Relaxed structures from a DFT study of the (305)[010] symmetric tilt grain boundary in C11b WSi2

They can include metastable forms and reference structures, such as a clean host or a free molecule. Learned potentials proposed many of the starting structures, and made any amorphous part.

One form of the boundary (56 Si and 28 W atoms), relaxed in r2SCAN:
84
Lattice="3.2116 0 0 -1.6058 14.1946 0 0 0 25.3851" pbc="T T T"
Si 0 4.414 0.113
W 0 10.514 0.335
Si 1.606 2.43 0.693
Si 1.606 8.527 0.924
W 0 0.457 1.298
Si 0 6.541 1.545
Si 0 12.666 1.836
W 1.606 4.583 2.2
Si 1.606 10.657 2.4
Si 0 2.631 2.817
W 0 8.711 2.932
Si 1.606 0.666 3.35
Si 1.606 6.752 3.644
W 1.606 12.781 3.841
Si 0 4.867 4.326
Si 0 10.896 4.46
W 1.606 2.854 4.825
Si 1.606 8.966 4.934
Si 0 13.662 5.495
W 0 7.164 5.615
Si 0 1.517 6.261
Si 0 9.87 6.605
W 0 4.205 6.841
Si 1.606 12.376 7.139
Si 1.606 6.103 7.324
W 1.606 0.082 7.841
Si 0 8.086 8.077
Si 0 2.16 8.502
W 1.606 10.185 8.642
Si 1.606 4.077 8.88
Si 0 12.114 9.225
W 0 6.001 9.542
Si 1.606 14.092 9.865
Si 1.606 7.994 10.096
W 1.606 1.87 10.432
Si 0 9.967 10.689
Si 0 3.863 10.996
W 1.606 11.94 11.324
Si 1.606 5.859 11.567
Si 0 13.895 11.924
W 0 7.828 12.175
Si 0 1.715 12.49
Si 1.606 9.78 12.806
W 1.606 3.681 13.028
Si 0 11.765 13.386
Si 0 5.668 13.616
W 1.606 13.738 13.991
Si 1.606 7.654 14.237
Si 1.606 1.528 14.528
W 0 9.611 14.892
Si 0 3.537 15.092
Si 1.606 11.563 15.509
W 1.606 5.484 15.624
Si 0 13.529 16.043
Si 0 7.442 16.336
W 0 1.414 16.534
Si 1.606 9.327 17.019
Si 1.606 3.299 17.152
W 0 11.341 17.517
Si 0 5.228 17.627
Si 1.606 0.533 18.188
W 1.606 7.031 18.307
Si 1.606 12.678 18.954
Si 1.606 4.324 19.298
W 1.606 9.989 19.534
Si 0 1.819 19.832
Si 0 8.092 20.016
W 0 14.113 20.534
Si 1.606 6.108 20.77
Si 1.606 12.035 21.194
W 0 4.01 21.335
Si 0 10.118 21.573
Si 1.606 2.081 21.917
W 1.606 8.194 22.235
Si 0 0.103 22.557
Si 0 6.2 22.789
W 0 12.325 23.125
Si 1.606 4.228 23.382
Si 1.606 10.332 23.689
W 0 2.255 24.016
Si 0 8.336 24.26
Si 1.606 0.299 24.616
W 1.606 6.366 24.867
Si 1.606 12.48 25.182

One form of the boundary (56 Si and 28 W atoms), relaxed in r2SCAN:
84
Lattice="3.2116 0 0 -1.6058 14.1946 0 0 0 25.6682" pbc="T T T"
W 1.606 13.042 0.109
Si 0 4.963 0.496
Si 0 11.07 0.747
W 1.606 2.973 1.047
Si 1.606 9.084 1.347
Si 0 0.995 1.648
W 0 7.117 1.963
Si 0 13.214 2.174
Si 1.606 5.157 2.617
W 1.606 11.282 2.786
Si 0 3.225 3.007
Si 0 9.306 3.383
W 1.606 1.175 3.671
Si 1.606 7.299 4.13
Si 1.606 13.421 4.073
W 0 5.308 4.62
Si 0 11.549 5.203
Si 0 2.706 5.253
W 1.606 9.585 5.307
Si 0 7.607 6.159
Si 1.606 14.018 6.298
Si 1.606 4.26 6.4
W 1.606 1.672 6.845
Si 0 9.751 7.269
W 1.606 11.716 7.641
Si 1.606 5.86 8.179
Si 0 13.704 8.238
Si 0 1.608 8.814
W 0 7.661 8.763
Si 1.606 9.592 9.241
W 1.606 3.541 9.409
Si 0 11.584 9.713
Si 0 5.445 10.046
W 1.606 13.553 10.319
Si 1.606 7.429 10.723
Si 1.606 1.342 10.883
W 0 9.43 11.293
Si 0 3.313 11.448
Si 1.606 11.394 11.812
W 1.606 5.271 12.141
Si 0 13.385 12.376
Si 0 7.245 12.77
W 0 1.153 12.943
Si 1.606 9.232 13.33
Si 1.606 3.125 13.581
W 0 11.222 13.882
Si 0 5.11 14.181
Si 1.606 13.2 14.482
W 1.606 7.078 14.797
Si 1.606 0.981 15.008
Si 0 9.037 15.451
W 0 2.912 15.62
Si 1.606 10.969 15.842
Si 1.606 4.889 16.217
W 0 13.02 16.505
Si 0 0.773 16.907
Si 0 6.896 16.964
W 1.606 8.886 17.454
Si 1.606 2.646 18.037
W 0 4.61 18.141
Si 1.606 11.489 18.087
Si 1.606 6.588 18.993
Si 0 0.176 19.132
Si 0 9.934 19.234
W 0 12.523 19.679
Si 1.606 4.443 20.103
W 0 2.479 20.475
Si 0 8.334 21.013
Si 1.606 0.491 21.072
W 1.606 6.534 21.597
Si 1.606 12.586 21.648
Si 0 4.602 22.075
W 0 10.654 22.244
Si 1.606 2.61 22.548
Si 1.606 8.75 22.88
W 0 0.642 23.153
Si 0 6.765 23.557
Si 0 12.852 23.717
W 1.606 4.765 24.127
Si 1.606 10.882 24.282
Si 0 2.8 24.646
W 0 8.924 24.976
Si 1.606 0.809 25.21
Si 1.606 6.95 25.604

One form of the boundary (56 Si and 28 W atoms), relaxed in r2SCAN:
84
Lattice="3.2116 0 0 -1.6058 14.1946 0 0 0 25.3851" pbc="T T T"
Si -0.803 11.512 0.251
W 0.803 3.417 0.473
Si 0.803 9.527 0.831
Si 2.409 1.429 1.061
W -0.803 7.554 1.436
Si -0.803 13.638 1.683
Si 0.803 5.569 1.973
W 0.803 11.681 2.338
Si 2.409 3.56 2.537
Si -0.803 9.729 2.955
W 0.803 1.613 3.07
Si 0.803 7.763 3.488
Si 0.803 13.85 3.781
W 2.409 5.683 3.979
Si -0.803 11.965 4.464
Si 0.803 3.799 4.597
W 0.803 9.951 4.963
Si 2.409 1.869 5.072
Si 0.803 6.564 5.633
W 0.803 0.067 5.753
Si -0.803 8.614 6.398
Si 0.803 2.773 6.743
W -0.803 11.303 6.979
Si 2.409 5.278 7.278
Si 0.803 13.2 7.462
W 0.803 7.179 7.979
Si 0.803 0.989 8.215
Si -0.803 9.257 8.639
W 2.409 3.087 8.78
Si 0.803 11.174 9.018
Si 0.803 5.016 9.363
W -0.803 13.098 9.68
Si 2.409 6.995 10.003
Si 2.409 0.897 10.234
W 0.803 8.967 10.57
Si 0.803 2.87 10.827
Si -0.803 10.96 11.134
W 2.409 4.842 11.461
Si 0.803 12.956 11.705
Si 0.803 6.798 12.061
W 0.803 0.731 12.312
Si -0.803 8.812 12.627
Si 2.409 2.683 12.944
W 0.803 10.778 13.165
Si 0.803 4.667 13.524
Si -0.803 12.765 13.754
W 2.409 6.64 14.128
Si 2.409 0.556 14.375
Si 0.803 8.626 14.666
W 0.803 2.514 15.03
Si -0.803 10.635 15.23
Si 2.409 4.466 15.647
W 0.803 12.581 15.762
Si 0.803 6.431 16.181
Si 0.803 0.345 16.474
W -0.803 8.511 16.671
Si 2.409 2.23 17.156
Si 0.803 10.396 17.29
W 0.803 4.243 17.655
Si -0.803 12.325 17.765
Si 0.803 7.631 18.326
W 0.803 14.128 18.445
Si 2.409 5.581 19.091
Si 0.803 11.421 19.436
W 2.409 2.892 19.671
Si -0.803 8.917 19.97
Si 0.803 0.995 20.154
W 0.803 7.016 20.671
Si 0.803 13.205 20.907
Si 2.409 4.938 21.332
W -0.803 11.107 21.473
Si 0.803 3.021 21.711
Si 0.803 9.178 22.055
W 2.409 1.097 22.373
Si -0.803 7.2 22.695
Si -0.803 13.298 22.927
W 0.803 5.227 23.263
Si 0.803 11.325 23.52
Si 2.409 3.234 23.827
W -0.803 9.352 24.154
Si 0.803 1.238 24.398
Si 0.803 7.397 24.754
W 0.803 13.464 25.005
Si 2.409 5.383 25.32

One form of the boundary (108 Si and 54 W atoms), relaxed in r2SCAN:
162
Lattice="6.4232 0 0 -1.6058 14.1946 0 0 0 24.4318" pbc="T T T"
W -0.796 8.526 0.022
W 2.402 8.526 0.022
Si 0.802 0.427 0.375
Si 4.016 0.426 0.374
Si 4.015 6.542 0.647
Si 0.803 6.552 0.654
W 0.803 12.636 0.895
W 4.015 12.635 0.912
Si 2.41 4.562 1.308
Si 5.62 4.563 1.308
Si -0.798 10.677 1.504
Si 2.404 10.677 1.503
W 0.804 2.609 1.894
W 4.014 2.606 1.902
Si 4.015 8.698 2.036
Si 0.803 8.676 2.106
Si 2.409 0.648 2.406
Si 5.621 0.646 2.41
W 2.427 6.728 2.686
W 5.602 6.727 2.686
Si -0.794 12.851 2.966
Si 2.401 12.852 2.966
Si 0.804 4.702 3.444
Si 4.015 4.696 3.436
W 0.804 10.933 3.584
W 4.014 10.9 3.552
Si -0.911 8.894 4.091
Si 2.517 8.894 4.091
Si 2.409 2.784 4.174
Si 5.62 2.786 4.168
W 0.806 0.761 4.414
W 4.012 0.762 4.414
Si 4.016 6.866 4.71
Si 0.802 6.838 4.768
Si 0.802 13.047 4.96
Si 4.016 13.034 4.96
W 2.424 5.049 5.459
W 5.605 5.047 5.46
Si -0.821 10.961 5.702
Si 2.427 10.962 5.702
W 0.803 9.026 5.787
Si 2.602 7.632 6.586
Si 5.427 7.632 6.587
Si 0.788 0.067 6.672
Si 4.029 0.067 6.672
W 2.411 2.067 6.887
W 5.618 2.076 6.889
Si 0.806 3.993 7.25
Si 4.012 4.003 7.294
Si 4.014 10.251 7.454
Si 0.802 10.389 7.658
W -0.842 12.192 8.036
W 2.447 12.191 8.037
Si 2.368 5.933 8.098
Si 5.661 5.933 8.098
Si 0.803 14.139 8.508
Si 4.014 14.157 8.521
W 4.014 8.004 8.739
W 0.803 8.045 8.758
Si 0.805 1.929 8.954
Si 4.011 1.928 8.957
Si -0.828 9.965 9.412
Si 2.434 9.965 9.412
W 2.402 3.866 9.546
W 5.626 3.866 9.547
Si 0.802 11.973 10.006
Si 4.015 11.961 10.016
Si 4.015 5.841 10.138
Si 0.802 5.853 10.167
W -0.802 13.953 10.557
W 2.407 13.953 10.555
Si -0.796 7.811 10.778
Si 2.401 7.811 10.777
Si 2.407 1.729 11.071
Si 5.622 1.729 11.07
W 0.803 9.797 11.458
W 4.014 9.792 11.451
Si 0.803 3.718 11.628
Si 4.014 3.716 11.621
Si -0.799 11.766 12.072
Si 2.405 11.765 12.071
W 2.415 5.668 12.238
W 5.613 5.668 12.238
Si 0.801 13.769 12.589
Si 4.016 13.767 12.591
Si 4.014 7.642 12.87
Si 0.803 7.653 12.863
W 0.802 1.56 13.128
W 4.014 1.559 13.111
Si -0.803 9.632 13.524
Si 2.408 9.632 13.524
Si 2.413 3.517 13.719
Si 5.615 3.518 13.72
W 0.803 11.589 14.118
W 4.014 11.586 14.11
Si 0.803 5.496 14.252
Si 4.014 5.519 14.322
Si -0.803 13.548 14.626
Si 2.409 13.546 14.622
W -0.785 7.467 14.901
W 2.39 7.467 14.902
Si 2.416 1.343 15.182
Si 5.612 1.343 15.182
Si 0.803 9.499 15.652
Si 4.014 9.493 15.66
W 0.803 3.294 15.768
W 4.014 3.261 15.8
Si 2.3 5.301 16.307
Si 5.728 5.301 16.307
Si -0.803 11.408 16.384
Si 2.408 11.411 16.389
W 0.805 13.432 16.63
W 4.012 13.433 16.63
Si 0.802 7.328 16.925
Si 4.015 7.357 16.984
Si 4.015 1.147 17.175
Si 0.802 1.161 17.176
W -0.788 9.147 17.676
W 2.393 9.145 17.675
Si 2.391 3.232 17.918
Si 5.638 3.233 17.918
W 4.014 5.168 18.003
Si -0.61 6.563 18.803
Si 2.215 6.563 18.802
Si 0.788 14.127 18.888
Si 4.03 14.128 18.888
W -0.8 12.119 19.104
W 2.406 12.128 19.103
Si 0.806 10.192 19.509
Si 4.011 10.202 19.466
Si 0.803 3.943 19.67
Si 4.015 3.806 19.874
W 2.37 2.004 20.252
W 5.66 2.003 20.251
Si -0.843 8.262 20.314
Si 2.45 8.261 20.314
Si 0.803 0.037 20.737
Si 4.015 0.055 20.724
W 4.015 6.149 20.973
W 0.803 6.191 20.955
Si 0.806 12.266 21.173
Si 4.013 12.265 21.17
Si 2.384 4.23 21.628
Si 5.646 4.23 21.628
W -0.808 10.329 21.763
W 2.415 10.329 21.762
Si 0.803 2.233 22.232
Si 4.016 2.222 22.222
Si 4.015 8.342 22.383
Si 0.803 8.353 22.354
W 2.41 0.241 22.771
W 5.62 0.241 22.773
Si 2.416 6.384 22.993
Si 5.613 6.383 22.993
Si -0.804 12.465 23.286
Si 2.411 12.466 23.287
W 0.803 4.403 23.666
W 4.015 4.398 23.673
Si 0.803 10.479 23.837
Si 4.015 10.477 23.844
Si 2.413 2.429 24.287
Si 5.617 2.429 24.288

One form of the boundary (52 Si and 26 W atoms), relaxed in r2SCAN:
78
Lattice="3.2116 0 0 -1.6058 14.1946 0 0 0 23.499" pbc="T T T"
W 1.606 6.951 0.23
Si 1.606 13.044 0.534
Si 0 4.995 0.785
W 0 11.082 1.131
Si 1.606 2.985 1.335
Si 1.606 9.072 1.771
W 0 0.999 1.95
Si 0 7.115 2.401
Si 0 13.247 2.6
W 1.606 5.129 2.812
Si 1.606 11.24 3.18
Si 0 3.167 3.374
W 0 9.32 3.749
Si 1.606 1.189 4.024
Si 1.606 7.513 4.583
W 1.606 13.435 4.681
Si 0 5.326 4.823
Si 0 11.559 5.097
W 1.606 3.35 5.364
Si 0 1.379 5.984
Si 0 9.546 6.31
W 1.606 6.099 6.69
Si 1.606 11.781 6.957
Si 0 4.11 7.136
W 0 13.717 7.491
Si 0 7.599 7.951
Si 0 1.467 8.268
W 1.606 9.566 8.366
Si 1.606 3.516 8.883
Si 0 11.568 8.952
W 0 5.453 9.366
Si 1.606 13.517 9.549
Si 1.606 7.41 9.937
W 1.606 1.319 10.201
Si 0 9.405 10.469
Si 0 3.312 10.884
W 1.606 11.376 11.021
Si 1.606 5.293 11.435
Si 0 13.348 11.65
W 0 7.244 11.979
Si 0 1.151 12.284
Si 1.606 9.2 12.534
W 1.606 3.113 12.88
Si 0 11.209 13.085
Si 0 5.122 13.52
W 1.606 13.196 13.699
Si 1.606 7.08 14.151
Si 1.606 0.947 14.349
W 0 9.066 14.561
Si 0 2.954 14.929
Si 1.606 11.027 15.124
W 1.606 4.875 15.499
Si 0 13.006 15.774
Si 0 6.681 16.333
W 0 0.76 16.43
Si 1.606 8.869 16.572
Si 1.606 2.636 16.846
W 0 10.844 17.113
Si 1.606 12.815 17.734
Si 1.606 4.648 18.06
W 0 8.096 18.439
Si 0 2.414 18.707
Si 1.606 10.085 18.886
W 1.606 0.477 19.24
Si 1.606 6.596 19.701
Si 1.606 12.727 20.018
W 0 4.628 20.115
Si 0 10.679 20.632
Si 1.606 2.627 20.702
W 1.606 8.741 21.116
Si 0 0.678 21.298
Si 0 6.785 21.686
W 0 12.875 21.95
Si 1.606 4.789 22.218
Si 1.606 10.883 22.634
W 0 2.818 22.77
Si 0 8.902 23.184
Si 1.606 0.847 23.4

One form of the boundary (56 Si and 28 W atoms), relaxed in r2SCAN:
84
Lattice="3.2116 0 0 -1.6058 14.1946 0 0 0 25.7292" pbc="T T T"
Si 2.409 3.799 0.046
Si -0.803 9.96 0.516
W 0.803 1.863 0.709
Si 0.803 7.963 1.085
Si 0.803 14.087 1.37
W 2.409 5.991 1.587
Si -0.803 12.108 1.976
Si 0.803 4.027 2.141
W 0.803 10.141 2.547
Si 2.409 2.029 2.752
Si -0.803 8.129 3.126
W 0.803 0.061 3.424
Si 0.803 6.167 3.764
W 2.409 4.135 4.149
Si 0.803 12.327 4.093
Si -0.803 10.348 4.649
Si 0.803 2.199 4.794
W 0.803 8.454 5.075
Si 2.409 0.278 5.603
Si 0.803 4.453 6.093
W -0.803 12.495 6.157
Si 0.803 10.562 6.585
W 2.409 2.585 6.72
Si -0.803 7.563 6.748
Si 0.803 0.595 7.603
Si 0.803 6.006 7.763
W 0.803 8.688 8.326
Si -0.803 10.749 8.569
Si 0.803 2.693 8.738
W 2.409 4.562 9.328
Si 0.803 12.861 9.45
Si 0.803 6.617 9.968
W 0.803 0.512 10.178
Si -0.803 8.585 10.301
Si 2.409 2.424 10.717
W 0.803 10.59 10.782
Si 0.803 4.414 11.314
Si -0.803 12.534 11.483
W 2.409 6.429 11.899
Si 2.409 0.286 12.156
Si 0.803 8.407 12.417
W 0.803 2.27 12.796
Si -0.803 10.396 12.911
Si 2.409 4.234 13.381
W 0.803 12.331 13.573
Si 0.803 6.231 13.95
Si 0.803 0.108 14.235
W -0.803 8.204 14.452
Si 2.409 2.087 14.841
Si 0.803 10.167 15.006
W 0.803 4.054 15.412
Si -0.803 12.166 15.616
Si 2.409 6.066 15.99
W 0.803 14.134 16.288
Si 0.803 8.028 16.629
Si 0.803 1.867 16.958
W -0.803 10.06 17.014
Si 2.409 3.847 17.513
Si 0.803 11.996 17.659
W 0.803 5.741 17.939
Si -0.803 13.917 18.467
W 2.409 1.7 19.021
Si 0.803 9.741 18.958
Si 0.803 3.633 19.45
Si 2.409 6.631 19.612
W -0.803 11.609 19.585
Si 0.803 13.599 20.467
Si 0.803 8.188 20.628
W 0.803 5.506 21.191
Si 2.409 3.445 21.434
Si 0.803 11.501 21.603
W -0.803 9.632 22.193
Si 0.803 1.334 22.315
Si 0.803 7.578 22.832
W 0.803 13.683 23.042
Si 2.409 5.61 23.165
W 0.803 3.605 23.647
Si -0.803 11.77 23.582
Si 0.803 9.78 24.179
Si 2.409 1.661 24.348
W -0.803 7.766 24.763
Si -0.803 13.909 25.02
Si 0.803 5.788 25.281
W 0.803 11.925 25.661

One form of the boundary (56 Si and 28 W atoms), relaxed in r2SCAN:
84
Lattice="3.2116 0 0 -1.6058 14.1946 0 0 0 25.2104" pbc="T T T"
Si 2.409 5.336 0.036
Si -0.803 11.459 0.513
W 0.803 3.346 0.64
Si 0.803 9.459 1.1
Si 2.409 1.385 1.317
W -0.803 7.499 1.603
Si -0.803 13.603 1.938
Si 0.803 5.523 2.12
Si 2.409 3.614 2.541
W 0.803 11.623 2.597
Si -0.803 9.58 3.211
W 0.803 1.585 3.376
Si 0.803 7.629 3.75
Si 0.803 13.872 3.946
W 2.409 5.698 4.075
Si -0.803 11.627 4.611
Si 2.409 3.248 4.744
W 0.803 9.704 5.306
Si -0.803 13.697 5.837
Si -0.803 7.706 5.875
Si 0.803 5.49 5.955
W 2.409 1.381 6.332
Si 0.803 3.262 6.957
W -0.803 11.46 7.111
Si 2.409 5.275 7.746
Si 0.803 13.323 7.737
W 0.803 7.193 7.986
Si 0.803 1.123 8.365
Si -0.803 9.227 8.365
W 2.409 3.103 8.988
Si 0.803 11.152 9.089
Si 0.803 5.082 9.644
W -0.803 13.171 9.798
Si -0.803 7.099 10.063
Si 2.409 0.923 10.431
W 0.803 9.025 10.612
Si 0.803 2.922 11.051
Si -0.803 10.99 11.164
W 2.409 4.892 11.63
Si 0.803 12.985 11.826
Si 0.803 6.875 12.165
W 0.803 0.774 12.486
Si -0.803 8.859 12.642
Si 2.409 2.736 13.118
W 0.803 10.849 13.245
Si 0.803 4.735 13.705
Si -0.803 12.81 13.922
W 2.409 6.696 14.209
Si 2.409 0.591 14.543
Si 0.803 8.672 14.725
Si -0.803 10.581 15.146
W 0.803 2.572 15.202
Si 2.409 4.614 15.816
W 0.803 12.61 15.981
Si 0.803 6.565 16.355
Si 0.803 0.323 16.551
W -0.803 8.497 16.68
Si 2.409 2.567 17.217
Si -0.803 10.947 17.35
W 0.803 4.491 17.912
Si 2.409 0.497 18.442
Si 2.409 6.489 18.48
Si 0.803 8.704 18.56
W -0.803 12.814 18.938
Si 0.803 10.933 19.562
W 2.409 2.735 19.716
Si 0.803 0.872 20.342
Si -0.803 8.92 20.352
W 0.803 7.001 20.592
Si 2.409 4.968 20.971
Si 0.803 13.072 20.97
W -0.803 11.092 21.593
Si 0.803 3.043 21.694
Si 0.803 9.112 22.249
W 2.409 1.023 22.404
Si -0.803 7.095 22.668
Si -0.803 13.271 23.036
W 0.803 5.17 23.217
Si 0.803 11.272 23.657
Si 2.409 3.204 23.77
W -0.803 9.302 24.235
Si 0.803 1.21 24.431
Si 0.803 7.319 24.771
W 0.803 13.421 25.091

The cleaved cell (56 Si and 28 W atoms), relaxed in r2SCAN:
84
Lattice="3.2116 0 0 -1.6058 14.1946 0 0 0 38.2104" pbc="T T F"
Si -0.801 11.325 6.412
Si -0.801 13.567 7.318
Si 0.805 5.605 7.414
Si -0.801 7.69 7.661
W 0.805 9.749 7.731
W 2.41 1.223 8.059
Si 0.805 3.201 8.45
W -0.801 11.435 8.957
Si 2.41 5.235 9.216
Si 0.805 13.387 9.455
W 0.805 7.215 9.681
Si 0.805 1.138 10.031
Si -0.801 9.199 10.1
W 2.41 3.127 10.647
Si 0.805 11.205 10.942
Si 0.805 5.07 11.232
W -0.801 13.196 11.559
Si -0.801 7.087 11.755
Si 2.41 0.962 12.116
W 0.805 9.027 12.367
Si 0.805 2.943 12.697
Si -0.801 11.005 12.927
W 2.41 4.906 13.305
Si 0.805 13.018 13.559
Si 0.805 6.873 13.854
W 0.805 0.802 14.201
Si -0.801 8.855 14.365
Si 2.41 2.756 14.793
W 0.805 10.868 14.988
Si 0.805 4.742 15.377
Si -0.801 12.831 15.644
W 2.41 6.7 15.922
Si 2.41 0.612 16.243
Si 0.805 8.676 16.438
W 0.805 2.585 16.908
Si -0.801 10.588 16.87
Si 2.41 4.62 17.507
W 0.805 12.626 17.717
Si 0.805 6.566 18.055
Si 0.805 0.343 18.253
W -0.801 8.501 18.396
Si 2.41 2.576 18.916
Si -0.801 10.947 19.068
W 0.805 4.49 19.609
Si 2.41 0.51 20.149
Si 2.41 6.486 20.192
Si 0.805 8.702 20.268
W -0.801 12.827 20.633
Si 0.805 10.937 21.263
W 2.41 2.753 21.426
Si 0.805 0.886 22.054
Si -0.801 8.917 22.062
W 0.805 6.998 22.296
Si 2.41 4.972 22.714
Si 0.805 13.083 22.679
W -0.801 11.102 23.277
Si 0.805 3.05 23.418
Si 0.805 9.113 23.949
W 2.41 1.04 24.105
Si -0.801 7.101 24.387
Si -0.801 13.281 24.743
W 0.805 5.176 24.947
Si 0.805 11.282 25.355
Si 2.41 3.209 25.512
W -0.801 9.297 25.906
Si 0.805 1.221 26.156
Si 0.805 7.331 26.486
W 0.805 13.441 26.76
Si 2.41 5.35 27.006
Si -0.801 11.465 27.416
W 0.805 3.377 27.573
Si 0.805 9.484 27.997
Si 2.41 1.378 28.26
W -0.801 7.53 28.549
Si -0.801 13.6 28.898
Si 0.805 5.514 29.141
W 0.805 11.664 29.383
Si 2.41 3.589 29.533
Si -0.801 9.734 29.985
W 0.805 1.587 30.257
Si 0.805 7.582 30.641
Si 0.805 13.826 30.831
W 2.41 5.591 31.03
Si 2.41 3.159 31.798

The cleaved cell (56 Si and 28 W atoms), relaxed in r2SCAN:
84
Lattice="3.2116 0 0 -1.6058 14.1946 0 0 0 38.2104" pbc="T T F"
Si -0.801 13.571 6.259
W 2.41 1.271 6.854
Si 0.805 3.244 7.3
W -0.801 11.47 7.693
Si 2.41 5.328 8.002
Si 0.805 13.337 8.181
W 0.805 7.187 8.603
Si 0.805 1.126 8.798
Si -0.801 9.213 8.952
W 2.41 3.136 9.392
Si 0.805 11.152 9.586
Si 0.805 5.092 9.992
W -0.801 13.187 10.294
Si 2.41 7.06 10.552
Si 2.41 0.951 10.868
W 0.805 9.032 11.136
Si 0.805 2.945 11.461
Si -0.801 11.005 11.653
W 2.41 4.893 12.091
Si 0.805 13.001 12.296
Si 0.805 6.866 12.632
W 0.805 0.784 12.945
Si -0.801 8.854 13.134
Si 2.41 2.742 13.551
W 0.805 10.856 13.731
Si 0.805 4.724 14.141
Si -0.801 12.82 14.388
W 2.41 6.689 14.687
Si 2.41 0.597 14.998
Si 0.805 8.667 15.199
Si -0.801 10.58 15.618
W 0.805 2.569 15.666
Si 2.41 4.606 16.269
W 0.805 12.612 16.459
Si 0.805 6.554 16.815
Si 0.805 0.326 17.009
W -0.801 8.491 17.154
Si 2.41 2.56 17.674
Si -0.801 10.939 17.819
W 0.805 4.476 18.369
Si 2.41 0.499 18.908
Si 2.41 6.472 18.951
Si 0.805 8.693 19.026
W -0.801 12.817 19.392
Si 0.805 10.927 20.02
W 2.41 2.741 20.184
Si 0.805 0.876 20.811
Si -0.801 8.907 20.816
W 0.805 6.989 21.057
Si 0.805 13.072 21.434
Si 2.41 4.958 21.478
W -0.801 11.09 22.039
Si 0.805 3.036 22.18
Si 0.805 9.104 22.706
W 2.41 1.025 22.87
Si -0.801 7.084 23.14
Si -0.801 13.271 23.496
W 0.805 5.156 23.695
Si 0.805 11.27 24.111
Si 2.41 3.198 24.28
W -0.801 9.293 24.677
Si 0.805 1.211 24.915
Si 0.805 7.295 25.235
W 0.805 13.427 25.525
Si 2.41 5.32 25.767
Si -0.801 11.463 26.171
W 0.805 3.348 26.364
Si 0.805 9.449 26.738
Si 2.41 1.371 27.027
W -0.801 7.478 27.247
Si -0.801 13.598 27.615
Si 0.805 5.512 27.894
W 0.805 11.637 28.222
Si 2.41 3.593 28.33
Si -0.801 9.61 28.794
W 0.805 1.568 29.04
Si 0.805 7.616 29.357
Si 0.805 13.811 29.607
W 2.41 5.689 29.891
Si -0.801 11.714 30.343
Si 2.41 3.07 30.546
W 0.805 9.71 30.73
Si -0.801 7.854 31.345
Si 0.805 5.891 31.951
